Relaxed surfaces of K3NaNi4Si4O14 (P312)

Miller indices refer to the conventional cell with roughly a = 5.0 Å, c = 13.0 Å. A slab's termination, or an adsorbate's site, needn't be the most stable one. Unless it was free, the lattice is the bulk crystal's, which may come from another functional.

A (10-10) slab (12 K, 4 Na, 16 Ni, 56 O and 16 Si atoms), relaxed in r2SCAN+U with the first 52 atoms held:
104
Lattice="5.0379 0 0 0 13.0538 0 0 0 31.5574" pbc="T T F"
K 0 0 12.143
Ni 0 3.292 12.143
K 0 6.527 12.143
Ni 0 9.762 12.143
O 1.725 2.092 12.233
O 3.294 4.489 12.21
O 1.744 8.565 12.21
O 3.313 10.962 12.233
O 2.519 0 13.597
Si 2.519 1.696 13.597
O 4.097 2.092 13.592
O 0.93 4.489 13.62
Si 2.519 4.86 13.597
O 2.519 6.527 13.597
Si 2.519 8.194 13.597
O 4.108 8.565 13.62
O 0.941 10.962 13.592
Si 2.519 11.358 13.597
O 1.735 2.092 14.967
O 3.333 4.489 14.962
O 1.705 8.565 14.962
O 3.303 10.962 14.967
K 0 0 15.052
Ni 0 3.287 15.052
Na 0 6.527 15.052
Ni 0 9.766 15.052
K 2.519 0 16.506
Ni 2.519 3.292 16.506
K 2.519 6.527 16.506
Ni 2.519 9.762 16.506
O 4.244 2.092 16.596
O 0.775 4.489 16.572
O 4.263 8.565 16.572
O 0.794 10.962 16.596
O 0 0 17.96
Si 0 1.696 17.96
O 1.578 2.092 17.954
O 3.449 4.489 17.983
Si 0 4.86 17.96
O 0 6.527 17.96
Si 0 8.194 17.96
O 1.589 8.565 17.983
O 3.46 10.962 17.954
Si 0 11.358 17.96
O 4.254 2.092 19.33
O 0.814 4.489 19.325
O 4.224 8.565 19.325
O 0.784 10.962 19.33
K 2.519 0 19.414
Ni 2.519 3.287 19.414
Na 2.519 6.527 19.414
Ni 2.519 9.766 19.414
K 2.519 0 7.314
K 2.519 6.527 7.333
O 4.03 2.018 7.913
O 0.979 4.521 7.914
O 4.059 8.532 7.914
O 1.008 11.035 7.913
Ni 2.516 3.285 8.114
Ni 2.522 9.769 8.114
Si 4.93 1.664 9.209
O 1.48 2.054 9.181
O 3.535 4.522 9.216
Si 0.104 4.88 9.227
Si 4.934 8.174 9.227
O 1.503 8.532 9.216
O 3.558 11 9.181
Si 0.108 11.389 9.209
O 0 0 9.311
O 0 6.527 9.33
Na 2.519 6.527 10.516
K 2.519 0 10.555
O 4.215 2.113 10.612
O 0.853 4.469 10.624
O 4.185 8.585 10.624
O 0.823 10.941 10.612
Ni 2.522 3.286 10.753
Ni 2.516 9.768 10.753
Ni 0.023 3.269 20.805
Ni 5.015 9.785 20.805
O 3.383 4.409 20.891
K 0 6.527 20.883
O 1.655 8.645 20.891
K 0 0 21.045
O 1.693 2.092 20.964
O 3.344 10.962 20.964
O 2.519 6.527 21.961
O 2.519 0 22.286
Si 2.669 4.906 22.275
Si 2.369 8.147 22.275
Si 2.405 1.667 22.378
O 3.986 2.087 22.423
O 1.09 4.503 22.38
O 3.948 8.551 22.38
O 1.052 10.967 22.423
Si 2.633 11.386 22.378
Ni 0.019 3.324 23.465
Ni 5.019 9.729 23.465
O 3.62 4.713 23.572
O 1.418 8.341 23.572
O 1.505 2.023 23.674
O 3.533 11.031 23.674
Na 0 6.527 23.802
K 0 0 24.298

A (0001) slab (6 K, 2 Na, 8 Ni, 28 O and 8 Si atoms), relaxed in r2SCAN+U with the first 22 atoms held:
52
Lattice="5.0379 0 0 0 8.7259 0 0 0 28.6138" pbc="T T F"
O 1.589 0.023 12.269
O 4.224 1.365 12.269
O 1.744 2.975 12.269
O 4.108 4.386 12.269
O 1.705 5.728 12.269
O 4.263 7.338 12.269
Si 0 0 12.64
Si 2.519 4.363 12.64
O 0 0 14.307
Na 2.519 1.454 14.307
K 0 2.909 14.307
O 2.519 4.363 14.307
Na 0 5.817 14.307
K 2.519 7.272 14.307
Si 0 0 15.974
Si 2.519 4.363 15.974
O 3.449 0.023 16.345
O 0.814 1.365 16.345
O 3.294 2.975 16.345
O 0.93 4.386 16.345
O 3.333 5.728 16.345
O 0.775 7.338 16.345
O 2.609 4.362 7.734
K 4.954 2.802 7.837
K 4.951 5.927 7.841
Si 2.541 4.362 9.347
O 0.783 1.373 9.841
O 0.95 4.359 9.841
O 0.794 7.36 9.839
Si 0 0.001 9.923
O 3.332 3.017 9.927
O 3.323 5.714 9.925
O 3.46 8.719 9.855
Ni 2.532 1.52 11.016
Ni 5.037 2.981 11.047
Ni 5.037 5.75 11.043
Ni 2.532 7.202 11.018
Ni 2.52 1.387 17.571
Ni 5.025 2.839 17.596
Ni 5.025 5.883 17.598
Ni 2.52 7.344 17.567
O 4.233 1.351 18.689
Si 2.519 4.364 18.691
O 4.225 7.38 18.687
O 1.725 2.997 18.775
O 4.097 4.356 18.759
O 1.736 5.736 18.773
O 1.569 8.722 18.773
Si 5.015 -0.001 19.267
K 2.605 1.564 20.773
K 2.603 7.165 20.777
O 4.948 8.725 20.88

A (10-12) slab (12 K, 4 Na, 16 Ni, 56 O and 16 Si atoms), relaxed in r2SCAN+U with the first 52 atoms held:
104
Lattice="5.0379 0 0 0 15.7017 0 0 0 31.0393" pbc="T T F"
O 0.814 14.188 12.344
O 3.303 6.296 12.378
K 0 1.039 12.495
K 2.519 8.89 12.495
O 1.578 11.434 12.536
O 4.108 3.555 12.59
Si 2.519 3.233 12.777
Si 0 11.109 12.761
Ni 0 5.349 13.112
Ni 2.519 13.24 13.086
O 2.519 1.848 13.704
O 1.705 4.301 13.706
O 0.794 7.201 13.732
O 0 9.698 13.704
O 4.254 12.199 13.68
O 3.294 15.083 13.683
Ni 2.519 6.153 14.324
Ni 0 14.052 14.292
Si 2.519 0.462 14.63
Si 0 8.288 14.646
O 0.93 0.166 14.855
Na 0 2.656 14.913
O 3.46 7.956 14.861
K 2.519 10.507 14.913
O 4.263 5.196 15.044
O 1.725 13.104 15.034
O 3.333 0.911 15.971
O 0.784 8.721 16.005
K 2.519 3.464 16.122
K 0 11.315 16.122
O 1.589 5.98 16.217
O 4.097 13.859 16.164
Si 0 5.658 16.405
Si 2.519 13.533 16.388
Ni 2.519 7.774 16.74
Ni 0 15.664 16.713
O 0.775 1.806 17.31
O 0 4.272 17.331
O 4.224 6.725 17.333
O 2.519 12.123 17.331
O 1.735 14.623 17.307
O 3.313 9.626 17.359
Ni 2.519 0.775 17.92
Ni 0 8.578 17.951
Si 0 2.887 18.257
Si 2.519 10.713 18.274
O 3.449 2.59 18.483
Na 2.519 5.08 18.54
O 0.941 10.381 18.489
K 0 12.931 18.54
O 1.744 7.62 18.672
O 4.244 15.529 18.662
K 2.376 0.131 6.941
K 4.715 7.857 6.949
O 4.773 0.519 7.636
O 2.033 8.305 7.674
O 4.135 9.288 8.962
Si 0.189 0.893 9.103
Si 2.594 8.767 9.075
O 1.793 1.201 9.186
Ni 2.647 2.844 9.744
Ni 0.043 10.784 9.673
O 4.458 2.164 9.847
O 1.792 9.961 9.923
O 3.321 4.761 10.082
O 0.778 12.645 10.067
O 2.589 7.43 10.157
O 4.985 15.28 10.166
Ni 0.008 3.854 10.805
Ni 2.487 11.691 10.779
Na 2.512 15.451 10.834
Si 2.559 5.937 10.948
K 0.037 7.922 11.017
Si 0.01 13.805 10.952
O 0.986 5.549 11.184
O 3.472 13.403 11.181
O 1.709 2.836 11.438
O 4.211 10.69 11.429
O 0.856 3.327 19.57
O 3.346 11.136 19.603
O 1.533 0.595 19.842
O 4.067 8.414 19.865
K 5.012 6.005 19.974
K 2.486 13.899 20.033
Si 5.006 0.172 20.084
Si 2.497 7.995 20.09
Ni 2.546 2.286 20.235
Ni 0.027 10.114 20.255
O 2.471 6.494 20.847
O 4.984 14.386 20.872
O 4.246 1.345 20.956
O 1.732 9.166 20.962
O 3.269 4.005 21.062
O 0.733 11.853 21.1
Ni 5.012 3.17 21.327
Ni 2.478 11.019 21.357
Si 2.472 5.176 21.937
Si 4.969 13.039 21.956
O 0.933 4.652 22.075
O 3.428 12.522 22.064
O 3.066 5.616 23.332
O 0.494 13.496 23.357
Na 0.149 5.776 23.779
K 2.85 13.844 24.149

A (10-11) slab (18 K, 6 Na, 24 Ni, 84 O and 24 Si atoms), relaxed in r2SCAN+U with the first 72 atoms held:
156
Lattice="10.0758 0 0 2.5189 13.7636 0 0 0 29.8293" pbc="T T F"
Ni 5.038 13.659 12.165
Ni 10.076 13.659 12.165
Si 5.038 5.005 12.34
Si 10.076 5.005 12.34
O 3.449 5.365 12.436
O 8.487 5.365 12.436
O 4.263 1.051 12.481
O 9.301 1.051 12.481
K 2.519 10.076 12.501
K 7.557 10.076 12.501
K 2.519 2.963 13.19
K 7.557 2.963 13.19
O 1.578 7.629 13.222
O 6.616 7.629 13.222
O 5.822 12.033 13.244
O 10.86 12.033 13.244
Si 5.038 8.006 13.342
Si 10.076 8.006 13.342
Ni 2.519 13.193 13.543
Ni 7.557 13.193 13.543
O 5.813 4.918 13.773
O 10.851 4.918 13.773
O 5.038 9.615 13.88
O 10.076 9.615 13.88
O 1.705 0.541 14.008
O 6.742 0.541 14.008
Ni 2.519 6.031 14.216
Ni 7.557 6.031 14.216
Si 5.038 11.223 14.418
Si 10.076 11.223 14.418
O 4.244 7.198 14.511
O 9.282 7.198 14.511
O 3.46 11.597 14.549
O 8.497 11.597 14.549
Na 5.038 2.502 14.57
Na 10.076 2.502 14.57
O 4.108 0.115 15.281
O 9.146 0.115 15.281
O 3.333 4.407 15.301
O 8.371 4.407 15.301
K 2.519 9.154 15.259
K 7.557 9.154 15.259
Si 2.519 0.461 15.421
Si 7.557 0.461 15.421
Ni 5.038 5.575 15.597
Ni 10.076 5.575 15.597
O 5.832 11.166 15.837
O 10.87 11.166 15.837
O 2.519 2.041 15.949
O 7.557 2.041 15.949
O 1.735 6.682 16.056
O 6.773 6.682 16.056
Ni 2.519 12.276 16.303
Ni 7.557 12.276 16.303
Si 2.519 3.622 16.477
Si 7.557 3.622 16.477
O 0.93 3.982 16.574
O 5.968 3.982 16.574
K 5.038 8.693 16.639
K 10.076 8.693 16.639
O 4.263 13.432 16.619
O 9.301 13.432 16.619
K 5.038 1.58 17.328
K 10.076 1.58 17.328
O 4.097 6.246 17.36
O 9.135 6.246 17.36
O 3.303 10.65 17.382
O 8.341 10.65 17.382
Si 2.519 6.623 17.48
Si 7.557 6.623 17.48
Ni 5.038 11.81 17.681
Ni 10.076 11.81 17.681
K 4.695 10.086 7.004
K 9.733 10.086 7.004
O 1.987 9.466 7.745
O 7.025 9.466 7.745
O 4.131 8.732 9.149
O 9.169 8.732 9.149
O 3.655 13.107 9.101
O 8.693 13.107 9.101
Si 2.6 9.29 9.181
Si 7.638 9.29 9.181
Ni 2.55 0.565 9.62
Ni 7.588 0.565 9.62
O 3.934 2.016 9.944
O 8.972 2.016 9.944
O 2.625 10.789 9.978
O 7.663 10.789 9.978
Ni 5.083 7.534 10.241
Ni 10.121 7.534 10.241
Si 2.725 12.464 10.241
Si 7.763 12.464 10.241
Na 2.284 3.628 10.288
Na 7.322 3.628 10.288
O 1.808 8.323 10.296
O 6.846 8.323 10.296
O 6.221 12.97 10.388
O 11.259 12.97 10.388
K 5.135 10.664 10.754
K 10.173 10.664 10.755
O 1.452 1.503 10.998
O 6.49 1.503 10.998
Si 4.908 1.869 11.224
Si 9.946 1.869 11.224
O 5.832 5.845 11.156
O 10.869 5.845 11.156
Ni 2.496 6.962 11.589
Ni 7.534 6.962 11.589
O 3.419 12.531 11.738
O 8.457 12.531 11.738
O 5.085 3.43 11.847
O 10.123 3.43 11.847
O 4.224 8.043 11.942
O 9.262 8.043 11.942
O 3.32 3.601 17.88
O 8.358 3.601 17.88
O 2.517 8.211 17.995
O 7.555 8.211 17.995
O 6.662 12.955 18.114
O 11.7 12.955 18.114
Ni 5.033 4.677 18.21
Ni 10.071 4.677 18.21
Si 2.641 9.801 18.611
Si 7.679 9.801 18.611
O 1.744 5.759 18.659
O 6.782 5.759 18.659
O 6.093 10.167 18.804
O 11.131 10.167 18.804
Na 2.482 0.647 19.449
Na 7.52 0.647 19.449
O 3.905 12.46 19.434
O 8.943 12.46 19.434
Ni 2.378 3.978 19.532
Ni 7.416 3.978 19.532
Si 7.406 12.977 19.578
Si 12.444 12.977 19.578
O 5.561 3.473 19.692
O 10.599 3.473 19.692
K 5.247 7.739 19.84
K 10.285 7.739 19.84
O 5.127 0.869 19.868
O 10.165 0.869 19.868
O 3.56 9.71 19.936
O 8.598 9.71 19.936
Ni 5.03 11.089 20.201
Ni 10.068 11.089 20.201
O 3.212 2.575 20.515
O 8.25 2.575 20.515
Si 4.826 2.324 20.662
Si 9.864 2.324 20.662
O 6.436 12.364 20.705
O 11.474 12.364 20.705
O 5.282 2.283 22.171
O 10.32 2.283 22.171
K 2.637 1.815 22.911
K 7.675 1.816 22.911
